Relaxed surfaces of ZrMoAl (Cmcm)

Miller indices refer to the conventional cell with roughly a = 5.3 Å, b = 9.2 Å, c = 8.8 Å. A slab's termination, or an adsorbate's site, needn't be the most stable one. Unless it was free, the lattice is the bulk crystal's, which may come from another functional.

A (110) slab (12 Al, 12 Mo and 12 Zr atoms), relaxed in r2SCAN:
36
Lattice="5.3636 0 0 0 8.614 0 0 0 27.5942" pbc="T T F"
Al 2.384 6.461 7.463
Zr 5.254 4.825 7.761
Zr 5.254 8.096 7.761
Al 4.121 2.154 8.349
Mo 1.397 2.154 8.483
Mo 2.598 0.02 9.108
Mo 2.598 4.287 9.108
Mo 3.873 6.461 9.8
Al 1.172 6.461 9.876
Zr 5.341 0.513 10.664
Zr 5.341 3.794 10.664
Al 2.762 2.154 10.763
Al 5.188 6.461 12.153
Zr 2.645 4.8 12.264
Zr 2.645 8.121 12.264
Al 1.424 2.154 13.089
Mo 4.082 2.154 13.064
Mo 5.307 0 13.797
Mo 5.307 4.307 13.797
Mo 1.169 6.461 14.53
Al 3.826 6.461 14.505
Zr 2.606 0.493 15.33
Zr 2.606 3.814 15.33
Al 0.062 2.154 15.442
Al 2.489 6.461 16.831
Zr 5.273 4.82 16.931
Zr 5.273 8.101 16.931
Al 4.079 2.154 17.718
Mo 1.377 2.154 17.794
Mo 2.653 4.327 18.486
Mo 2.653 8.594 18.486
Mo 3.853 6.461 19.111
Al 1.13 6.461 19.246
Zr 5.36 0.518 19.833
Zr 5.36 3.789 19.833
Al 2.866 2.154 20.131

A (132) slab (20 Al, 20 Mo and 20 Zr atoms), relaxed in r2SCAN:
60
Lattice="9.3227 0 0 0.0326 10.1474 0 0 0 26.1779" pbc="T T F"
Al 1.626 9.201 7.611
Al 0.838 3.488 8.387
Zr 6.061 0.322 8.46
Zr 7.712 5.421 8.494
Mo 9.305 0.893 8.63
Mo 5.247 3.563 8.596
Mo 4.603 5.718 8.587
Al 8.632 8.441 8.63
Mo 3.839 8.414 8.715
Zr 3.033 1.242 8.82
Zr 1.581 6.383 8.947
Al 7.613 2.706 9.59
Al 6.254 7.628 9.725
Zr 3.076 4.067 10.584
Zr 1.541 9.126 10.56
Mo 0.704 1.953 10.681
Al 5.316 2.029 10.718
Mo 9.299 4.468 10.786
Mo 4.674 9.549 10.772
Al 3.92 6.919 10.914
Mo 8.591 6.951 10.853
Zr 6.153 4.905 11.094
Zr 7.763 9.962 11.064
Al 2.985 1.274 11.871
Al 1.602 6.243 12.056
Zr 7.749 2.631 12.836
Zr 6.184 7.715 12.803
Al 0.674 0.582 12.999
Mo 5.324 0.571 12.995
Mo 4.613 3.06 13.089
Mo 9.29 8.134 13.089
Mo 3.901 5.549 13.183
Al 8.551 5.538 13.179
Zr 1.476 3.489 13.342
Zr 3.074 8.552 13.375
Al 7.656 10.024 14.122
Al 6.24 4.846 14.307
Zr 3.072 1.215 15.084
Zr 1.494 6.305 15.114
Mo 0.667 9.316 15.325
Al 5.337 9.348 15.264
Mo 9.249 1.651 15.392
Mo 4.583 6.718 15.406
Al 3.909 4.091 15.46
Mo 8.521 4.167 15.497
Zr 6.15 2.053 15.594
Zr 7.716 7.142 15.618
Al 3.004 8.639 16.452
Al 1.612 3.414 16.588
Zr 7.677 9.884 17.231
Zr 6.192 4.878 17.358
Mo 9.243 5.227 17.548
Al 0.626 7.826 17.548
Mo 5.418 7.853 17.463
Mo 4.622 0.402 17.59
Mo 3.978 2.556 17.582
Zr 1.513 0.699 17.684
Zr 3.164 5.798 17.718
Al 8.387 2.631 17.791
Al 7.631 7.066 18.567

A (023) slab (20 Al, 20 Mo and 20 Zr atoms), relaxed in r2SCAN with the first 19 atoms held:
60
Lattice="5.3919 0 0 2.6959 16.3618 0 0 0 27.067" pbc="T T F"
Al 4.033 16.122 11.289
Al 6.75 16.122 11.289
Zr 5.392 13.413 11.571
Mo 2.696 9.483 12.243
Mo 5.392 5.617 12.382
Mo 2.696 1.751 12.521
Zr 2.696 14.182 13.194
Al 4.054 11.473 13.476
Al 6.729 11.473 13.476
Zr 2.696 6.69 13.621
Zr 5.392 8.486 13.585
Mo 5.392 15.769 13.603
Al 1.359 3.703 13.73
Al 4.033 3.703 13.73
Zr 5.392 0.994 14.012
Mo 5.392 13.425 14.685
Mo 2.696 9.559 14.824
Mo 5.392 5.693 14.963
Zr 2.696 1.763 15.635
Mo 2.696 14.441 7.791
Mo 5.392 10.038 7.91
Zr 2.696 6.369 8.487
Al 1.374 3.59 8.693
Al 4.018 3.59 8.693
Mo 5.392 7.975 8.718
Zr 5.392 0.628 8.772
Al 4.067 12.199 8.846
Al 6.716 12.199 8.846
Zr 5.392 15.045 8.755
Zr 2.696 9.5 9.172
Mo 5.392 5.609 9.759
Mo 2.696 1.636 9.928
Mo 2.696 14.174 10.11
Zr 5.392 10.221 10.778
Al 1.369 7.524 11.024
Al 4.023 7.524 11.024
Zr 5.392 2.716 11.146
Zr 2.696 4.618 11.142
Mo 2.696 11.797 11.162
Al 4.025 15.43 15.901
Al 6.759 15.43 15.901
Mo 5.392 3.304 16.048
Zr 5.392 10.562 16.068
Zr 2.696 12.504 16.063
Al 1.325 7.658 16.179
Al 4.067 7.658 16.179
Zr 2.696 4.965 16.404
Mo 5.392 1.019 17.14
Mo 5.392 13.576 17.279
Mo 2.696 9.576 17.448
Zr 5.392 5.685 18.033
Zr 2.696 0.097 18.285
Al 1.39 2.983 18.34
Al 4.002 2.983 18.34
Zr 2.696 14.634 18.346
Mo 2.696 7.206 18.478
Al 4.066 11.613 18.498
Al 6.718 11.613 18.498
Zr 5.392 8.812 18.718
Mo 2.696 5.133 19.285

A (101) slab (20 Al, 20 Mo and 20 Zr atoms), relaxed in r2SCAN:
60
Lattice="9.2738 0 0 0 10.1624 0 0 0 26.4259" pbc="T T F"
Mo 7.857 4.57 7.826
Al 8.296 0.284 8.603
Al 3.779 0.408 8.619
Mo 9.174 2.931 8.636
Zr 3.055 3.333 8.556
Al 5.491 5.38 8.58
Al 0.901 5.488 8.594
Zr 1.565 8.583 8.596
Mo 4.579 8.014 8.859
Zr 6.199 2.462 8.991
Zr 7.746 7.402 9.026
Mo 1.408 1.089 9.771
Mo 3.203 6.192 9.757
Zr 6.169 9.752 10.621
Zr 7.702 4.718 10.695
Al 3.724 1.737 10.907
Al 8.341 1.751 10.927
Mo 4.582 4.304 10.913
Al 0.918 6.82 10.926
Mo 0.033 9.382 10.891
Al 5.553 6.812 10.967
Zr 1.507 3.813 11.198
Zr 3.138 8.966 11.209
Mo 6.048 2.475 12.068
Mo 7.861 7.547 12.063
Zr 3.074 6.12 12.941
Zr 1.562 1.059 12.965
Mo 4.637 0.64 13.213
Al 3.696 3.184 13.205
Al 8.354 3.161 13.206
Mo 0 5.722 13.213
Al 0.92 8.282 13.22
Al 5.578 8.26 13.221
Zr 7.712 0.222 13.461
Zr 6.2 5.323 13.485
Mo 1.412 3.896 14.363
Mo 3.226 8.968 14.358
Zr 6.136 2.477 15.217
Zr 7.767 7.63 15.228
Mo 9.241 2.061 15.535
Al 3.721 4.631 15.459
Al 8.356 4.623 15.5
Mo 4.692 7.139 15.513
Al 0.932 9.692 15.499
Al 5.55 9.706 15.519
Zr 1.572 6.725 15.731
Zr 3.105 1.691 15.805
Mo 7.865 0.191 16.655
Mo 6.071 5.251 16.668
Zr 1.528 4.041 17.399
Zr 3.074 8.981 17.435
Mo 4.695 3.429 17.567
Al 5.494 0.873 17.807
Al 0.978 0.997 17.823
Zr 7.709 2.86 17.83
Al 8.372 5.955 17.831
Al 3.783 6.063 17.846
Mo 0.1 8.512 17.79
Zr 6.218 8.11 17.87
Mo 1.417 6.873 18.6

A (112) slab (16 Al, 16 Mo and 16 Zr atoms), relaxed in r2SCAN:
48
Lattice="5.3636 0 0 0.0566 12.693 0 0 0 27.3027" pbc="T T F"
Zr 0.153 3.183 7.758
Al 1.234 0.444 7.858
Mo 3.9 0.581 8.066
Al 0.179 6.204 8.419
Zr 2.545 10.264 8.41
Mo 2.744 2.403 8.908
Mo 5.368 8.697 9.023
Al 5.239 11.428 9.383
Zr 2.693 7.284 9.561
Mo 1.399 4.375 9.95
Al 4.135 4.451 9.988
Zr 5.327 1.613 10.38
Zr 2.711 12.482 10.675
Mo 1.24 9.725 10.941
Al 3.89 9.723 10.987
Zr 5.336 6.834 11.335
Al 2.741 2.691 11.603
Mo 2.644 5.369 11.997
Mo 5.361 11.682 12.121
Al 2.533 8.007 12.511
Zr 5.297 3.895 12.749
Al 1.424 0.987 13.198
Mo 4.09 1.003 13.187
Zr 2.664 10.89 13.508
Zr 5.354 9.07 13.794
Al 1.173 6.28 14.105
Mo 3.871 6.264 14.115
Zr 2.664 3.372 14.554
Al 0.121 11.953 14.791
Mo 2.656 8.278 15.181
Mo 5.316 1.898 15.306
Al 5.22 4.576 15.7
Zr 2.625 0.433 15.968
Al 4.127 10.237 16.316
Mo 1.413 10.235 16.362
Zr 5.307 7.478 16.628
Zr 2.633 5.653 16.923
Al 3.826 2.816 17.315
Mo 1.198 2.892 17.353
Zr 5.324 12.675 17.742
Al 2.778 8.532 17.92
Mo 2.649 11.263 18.28
Mo 5.216 4.864 18.395
Al 2.418 1.063 18.883
Zr 0.109 9.696 18.893
Mo 4.061 6.686 19.237
Al 1.363 6.823 19.445
Zr 2.444 4.084 19.545

A (113) slab (20 Al, 20 Mo and 20 Zr atoms), relaxed in r2SCAN with the first 19 atoms held:
60
Lattice="5.3636 0 0 -2.5969 16.424 0 0 0 26.9769" pbc="T T F"
Mo -1.174 14.194 11.403
Al 1.533 14.192 11.404
Zr 2.656 0.688 11.562
Al -0.111 4.781 12.143
Mo 2.71 8.487 12.389
Al 0.167 12.192 12.636
Zr 2.764 16.285 13.217
Mo 1.23 2.779 13.376
Al 3.887 2.781 13.375
Zr 2.707 5.577 13.609
Zr 0.003 7.427 13.615
Mo 0.057 14.714 13.612
Al -1.177 10.223 13.849
Mo 1.48 10.225 13.848
Zr 2.713 13.143 14.007
Al 2.543 0.812 14.587
Mo 0 4.518 14.834
Al 2.821 8.223 15.081
Zr 0.054 12.316 15.662
Mo 2.597 16.208 7.656
Al 2.986 3.707 7.843
Zr -0.124 7.753 8.507
Al -1.438 10.732 8.478
Mo 1.221 10.793 8.724
Mo 2.734 6.066 8.838
Zr 2.782 13.546 8.802
Zr 0.081 15.355 8.782
Mo 4.176 1.566 8.939
Al 1.486 1.675 8.882
Zr 0.08 4.58 9.114
Al 2.562 8.732 9.648
Mo 0.072 12.476 9.9
Al -2.453 16.143 10.217
Zr 2.698 3.851 10.779
Al 1.24 6.751 10.945
Mo 3.954 6.768 10.891
Mo -0.013 2.274 11.1
Zr 0.045 9.542 11.117
Zr 2.682 11.381 11.177
Al -1.426 15.222 15.804
Mo 1.278 15.202 15.839
Zr 0.01 1.66 16.033
Zr 2.666 3.474 16.094
Mo 2.727 10.735 16.095
Mo 4.128 6.24 16.335
Al 1.476 6.254 16.273
Zr 0.033 9.145 16.442
Al 2.647 13.3 17.102
Mo 2.633 0.565 17.311
Al 0.145 4.284 17.566
Zr 2.665 8.407 18.116
Mo -1.371 11.263 18.092
Zr -0.014 14.13 18.216
Al 1.275 11.25 18.309
Zr 2.678 16.059 18.313
Mo 0.018 6.893 18.393
Mo 1.462 2.236 18.511
Al 4.117 2.322 18.742
Zr 2.812 5.262 18.724
Al -0.215 9.27 19.351

A (010) slab (12 Al, 12 Mo and 12 Zr atoms), relaxed in r2SCAN:
36
Lattice="5.3919 0 0 0 8.614 0 0 0 27.4022" pbc="T T F"
Zr 0 4.914 7.724
Mo 2.696 6.461 7.677
Zr 0 8.007 7.724
Al 1.317 2.154 8.119
Al 4.075 2.154 8.119
Mo 2.696 0.006 8.995
Mo 2.696 4.301 8.995
Al 1.336 6.461 9.955
Al 4.056 6.461 9.955
Mo 2.696 2.154 10.504
Zr 0 0.488 10.627
Zr 0 3.819 10.627
Zr 2.696 4.787 12.123
Zr 2.696 8.134 12.123
Mo 0 6.461 12.283
Al 1.359 2.154 12.781
Al 4.033 2.154 12.781
Mo 0 0 13.701
Mo 0 4.307 13.701
Al 1.359 6.461 14.622
Al 4.033 6.461 14.622
Mo 0 2.154 15.119
Zr 2.696 0.48 15.28
Zr 2.696 3.827 15.28
Zr 0 4.795 16.775
Zr 0 8.126 16.775
Mo 2.696 6.461 16.898
Al 1.336 2.154 17.447
Al 4.056 2.154 17.447
Mo 2.696 4.313 18.407
Mo 2.696 8.608 18.407
Al 1.317 6.461 19.283
Al 4.075 6.461 19.283
Zr 0 0.607 19.678
Mo 2.696 2.154 19.725
Zr 0 3.7 19.678

A (122) slab (32 Al, 32 Mo and 32 Zr atoms), relaxed in r2SCAN:
96
Lattice="12.6572 0 0 -5.8624 12.4949 0 0 0 26.0352" pbc="T T F"
Zr 7.725 7.268 7.851
Mo 7.069 10.313 7.988
Al -2.509 5.377 8.158
Al 0.912 11.628 8.204
Zr 11.355 0.869 8.298
Al 1.6 1.889 8.345
Mo -3.467 9.95 8.289
Mo -0.578 3.619 8.45
Al 5.115 8.423 8.453
Zr 0.259 6.989 8.601
Mo -0.795 9.784 8.901
Zr 4.301 3.416 9.01
Zr 3.949 0.106 9.14
Mo 3.421 6.468 9.166
Al 6.666 1.454 9.425
Zr 2.227 9.384 9.444
Al -2.594 7.731 9.512
Mo 5.734 6.114 9.621
Zr 9.554 2.953 9.749
Al 1.654 4.487 9.699
Al 5.104 10.733 9.747
Mo 2.996 12.449 9.661
Mo 8.329 5.833 10.08
Zr -4.885 11.995 10.25
Mo -0.04 2.476 10.5
Zr 7.364 8.778 10.475
Al 6.641 3.825 10.802
Zr -1.238 5.368 10.841
Al -2.616 10.093 10.843
Mo 2.484 2.187 10.926
Mo -0.451 8.421 10.94
Al 1.696 6.782 11.109
Zr 0.323 11.478 11.093
Al 10.932 0.563 11.176
Mo 4.974 1.864 11.452
Zr 4.379 8.117 11.542
Zr 3.929 4.905 11.709
Mo 3.325 11.087 11.747
Zr 7.968 1.505 12.175
Al 6.662 6.184 12.197
Al -2.592 12.396 12.184
Mo 8.784 4.507 12.298
Mo 5.825 10.774 12.374
Al 10.908 2.862 12.506
Zr -3.05 7.551 12.486
Al 1.663 9.138 12.488
Zr 0.967 4.159 12.936
Mo -4.293 10.471 12.867
Zr 0.566 0.97 13.099
Mo -0.036 7.153 13.168
Al 3.282 2.267 13.529
Al 6.664 8.486 13.547
Zr -1.28 10.073 13.55
Mo 5.406 0.622 13.737
Mo 2.502 6.85 13.662
Al 1.665 11.44 13.838
Zr 6.222 3.624 13.86
Al -1.738 5.228 13.851
Zr 10.261 0.224 14.326
Mo 5.002 6.537 14.288
Zr 3.949 9.507 14.493
Mo 9.216 3.265 14.583
Al 3.258 4.566 14.859
Zr 8.005 6.146 14.942
Al 6.632 10.842 14.926
Mo -0.952 2.942 15.109
Mo -3.878 9.203 15.095
Al 7.549 1.304 15.233
Al -1.714 7.531 15.192
Zr -3.092 12.256 15.195
Mo 1.573 2.653 15.535
Zr 0.964 8.846 15.561
Zr 0.555 5.629 15.785
Mo -0.002 11.791 15.955
Al -0.121 0.642 16.336
Zr 4.635 2.177 16.286
Al 3.223 6.891 16.289
Mo 5.331 5.175 16.374
Mo 2.594 11.51 16.414
Al -1.736 9.893 16.524
Al 7.524 3.675 16.61
Zr 6.101 8.24 16.591
Zr 10.241 5.023 16.895
Mo 4.906 11.156 16.869
Zr 9.888 1.713 17.025
Mo -3.534 7.84 17.134
Zr -4.589 10.635 17.434
Mo 2.11 1.51 17.586
Al 3.212 9.201 17.582
Al -0.068 3.24 17.69
Zr 2.835 4.26 17.737
Mo -0.863 7.674 17.746
Al 7.415 5.996 17.831
Al -1.821 12.247 17.877
Mo 1.258 7.311 18.048
Zr 0.602 10.356 18.185

A (101) slab (20 Al, 20 Mo and 20 Zr atoms), relaxed in r2SCAN with the first 22 atoms held:
60
Lattice="9.2738 0 0 0 10.1624 0 0 0 25.5421" pbc="T T F"
Al 3.719 0.326 10.937
Al 8.356 0.315 10.919
Mo 0 2.861 10.928
Al 0.918 5.407 10.937
Al 5.555 5.396 10.919
Mo 4.637 7.942 10.928
Zr 6.201 2.447 11.187
Zr 7.71 7.529 11.187
Mo 1.423 1.035 12.07
Mo 3.214 6.117 12.07
Zr 7.71 4.705 12.954
Zr 6.201 9.786 12.954
Al 3.719 1.745 13.204
Al 8.356 1.756 13.222
Mo 4.637 4.291 13.213
Al 0.918 6.826 13.204
Al 5.555 6.837 13.222
Mo 0 9.372 13.213
Zr 1.564 3.878 13.472
Zr 3.073 8.959 13.472
Mo 6.06 2.466 14.356
Mo 7.851 7.547 14.356
Mo 3.251 3.089 7.793
Mo 1.386 8.171 7.793
Zr 7.737 1.994 8.591
Al 0.884 3.898 8.568
Al 5.54 4.072 8.577
Zr 6.174 7.075 8.591
Al 3.753 8.979 8.568
Al 8.37 9.153 8.577
Mo 4.577 1.506 8.659
Mo 0.06 6.587 8.659
Zr 1.598 0.939 8.945
Zr 3.039 6.02 8.945
Mo 7.834 4.702 9.787
Mo 6.077 9.783 9.787
Zr 3.086 3.293 10.661
Zr 1.551 8.374 10.661
Zr 1.487 1.056 15.221
Zr 3.15 6.137 15.221
Mo 4.58 0.645 15.544
Al 3.713 3.194 15.509
Al 8.35 3.213 15.463
Mo 0.057 5.727 15.544
Al 0.924 8.275 15.509
Al 5.561 8.295 15.463
Zr 7.732 0.273 15.768
Zr 6.178 5.354 15.768
Mo 1.408 3.815 16.687
Mo 3.229 8.896 16.687
Zr 6.117 2.511 17.326
Zr 7.794 7.592 17.326
Mo 0.026 2.002 17.606
Mo 4.611 7.083 17.606
Al 3.798 4.527 17.804
Al 8.298 4.586 17.794
Al 0.838 9.609 17.804
Al 5.613 9.667 17.794
Zr 2.988 1.573 17.871
Zr 1.649 6.654 17.871

A (221) slab (20 Al, 20 Mo and 20 Zr atoms), relaxed in r2SCAN with the first 20 atoms held:
60
Lattice="5.3636 0 0 -2.6535 17.8475 0 0 0 25.7554" pbc="T T F"
Zr 2.713 10.817 11.013
Mo 0.057 14.907 11.506
Zr 0.054 1.15 11.999
Zr 2.713 5.718 12.392
Mo 1.287 8.484 12.503
Al 3.944 8.485 12.505
Al -0.054 17.413 12.523
Mo 0.057 10.75 12.631
Al 0.167 4.086 12.739
Mo -1.174 13.015 12.759
Al 1.533 13.015 12.757
Zr 2.764 15.782 12.87
Zr 2.713 2.502 13.263
Mo 0.057 6.592 13.756
Zr 2.764 10.682 14.249
Zr 0.059 15.251 14.642
Mo 1.287 0.169 14.753
Al 3.944 0.17 14.755
Al -0.054 9.098 14.773
Mo 0.057 2.435 14.881
Zr 0.052 17.736 7.846
Al 2.761 16.222 7.933
Zr 0.091 4.526 8.014
Al 1.223 7.285 7.977
Al 2.853 2.856 8.134
Mo 3.931 7.23 8.158
Mo 2.619 9.734 8.28
Al -1.124 11.861 8.25
Mo 1.595 11.756 8.391
Zr 0.05 14.659 8.542
Zr 0.046 1.312 8.874
Mo 2.774 5.399 9.191
Zr -0.001 9.457 9.669
Zr 2.726 13.991 10.135
Al -1.428 16.778 10.24
Mo 1.284 16.793 10.226
Al 2.588 7.916 10.272
Mo 2.696 1.234 10.377
Mo 1.463 3.525 10.48
Al 4.172 3.496 10.506
Al 0.161 12.394 10.496
Zr 0.035 6.31 10.606
Al 1.532 4.719 15.027
Mo 4.18 4.699 14.994
Al 2.899 13.622 14.972
Zr 2.735 7.451 15.14
Zr 0.081 12.057 15.585
Mo 2.711 16.131 16.059
Zr 2.726 2.372 16.391
Zr 0.046 6.971 16.871
Mo -1.389 9.709 16.928
Al 1.305 9.684 16.984
Mo 2.675 11.964 17.01
Al -0.083 0.816 17.128
Mo 1.572 14.24 17.125
Zr 0.008 16.984 17.228
Al -1.107 14.216 17.271
Zr 0.045 3.781 17.42
Al 2.792 5.268 17.354
Mo 2.94 7.895 17.939

A (001) slab (8 Al, 8 Mo and 8 Zr atoms), relaxed in r2SCAN with the first 12 atoms held:
24
Lattice="5.3636 0 0 2.6535 4.6613 0 0 0 30.5623" pbc="T T F"
Al 5.474 1.636 11.807
Al 4.13 3.948 11.807
Mo 6.787 3.946 11.807
Zr 2.656 1.544 13.473
Mo 0 0 13.961
Zr 5.361 3.117 14.448
Mo 1.23 0.715 16.114
Al 3.887 0.713 16.114
Al 2.543 3.025 16.114
Zr 5.361 3.117 17.78
Mo 0 0 18.268
Zr 2.656 1.544 18.755
Al 3.942 0.747 7.533
Al 2.6 3.057 7.533
Mo 1.299 0.755 7.771
Zr 5.371 3.123 9.047
Mo 0.014 0.008 9.674
Zr 2.653 1.542 10.169
Al 5.425 1.613 20.443
Al 4.086 3.917 20.443
Mo 6.761 3.931 20.469
Zr 2.702 1.571 22.039
Mo 7.872 4.577 22.575
Zr 5.398 3.138 22.949

A (312) slab (28 Al, 28 Mo and 28 Zr atoms), relaxed in r2SCAN:
84
Lattice="10.1474 0 0 -4.5072 12.9985 0 0 0 26.2483" pbc="T T F"
Al -1.127 7.969 7.704
Zr -0.537 4.635 7.774
Mo 6.476 1.25 7.906
Al -4.2 12.679 8.045
Zr -1.775 10.813 8.162
Mo 8.651 1.76 8.321
Al 6.853 3.775 8.441
Mo 6.419 8.273 8.418
Zr 4.639 5.883 8.742
Mo 1.022 2.199 8.842
Al 3.863 8.783 8.787
Zr 3.253 11.918 9.029
Mo 7.552 6.238 9.22
Zr 0.963 9.412 9.236
Al 0.391 12.619 9.208
Zr 4.105 2.615 9.484
Al 1.8 4.609 9.527
Mo 2.263 0.239 9.784
Mo -0.071 6.613 9.842
Al -1.797 8.666 10.186
Zr 6.054 10.637 10.222
Mo 2.423 7.113 10.409
Al 9.805 0.605 10.479
Zr -0.96 3.724 10.63
Zr 6.842 1.447 10.776
Al 6.252 4.644 10.912
Mo -1.123 11.139 10.918
Zr 5.489 7.641 11.145
Al 3.152 9.542 11.212
Mo 3.635 5.089 11.435
Mo 1.359 11.546 11.508
Al 4.103 0.6 11.735
Zr 1.808 2.529 11.811
Mo 3.841 12.018 12.033
Al 1.027 5.496 12.063
Zr 0.388 8.666 12.236
Zr -1.852 6.332 12.411
Mo 4.783 3.034 12.527
Al -2.508 9.561 12.564
Zr -3.307 12.477 12.801
Al 9.059 1.442 12.896
Mo 7.282 3.48 13.124
Mo 5.029 9.979 13.124
Al 5.506 5.517 13.352
Zr 3.218 7.481 13.448
Mo -0.365 3.925 13.721
Al 2.418 10.397 13.684
Zr 6.269 0.628 13.837
Zr -0.478 11.292 14.012
Al 3.39 1.464 14.185
Mo 6.216 7.94 14.215
Zr 2.609 4.43 14.437
Al 0.315 6.36 14.514
Mo -1.449 8.412 14.74
Mo 0.782 1.87 14.814
Al -3.241 10.416 15.036
Zr 4.569 12.317 15.103
Al 8.313 2.316 15.336
Mo 1.034 8.819 15.33
Zr 7.723 5.513 15.472
Zr 5.377 3.236 15.618
Al 4.76 6.354 15.769
Mo -2.512 12.844 15.839
Zr 4.004 9.321 16.027
Al 1.707 11.292 16.063
Mo 4.488 0.346 16.406
Mo 2.155 6.72 16.465
Al 2.618 2.35 16.721
Zr 0.312 4.345 16.765
Mo 7.013 0.722 17.028
Al -0.48 7.339 17.04
Zr -1.052 10.546 17.013
Zr 6.805 8.04 17.219
Mo 3.395 4.76 17.406
Zr -0.222 1.077 17.506
Al 6.195 11.175 17.461
Al 7.712 3.185 17.808
Mo 3.639 11.685 17.83
Mo 5.914 5.199 17.927
Zr 1.685 9.145 18.086
Al 4.11 7.279 18.203
Mo 8.089 5.709 18.342
Zr 4.955 2.324 18.474
Al 1.038 11.989 18.544
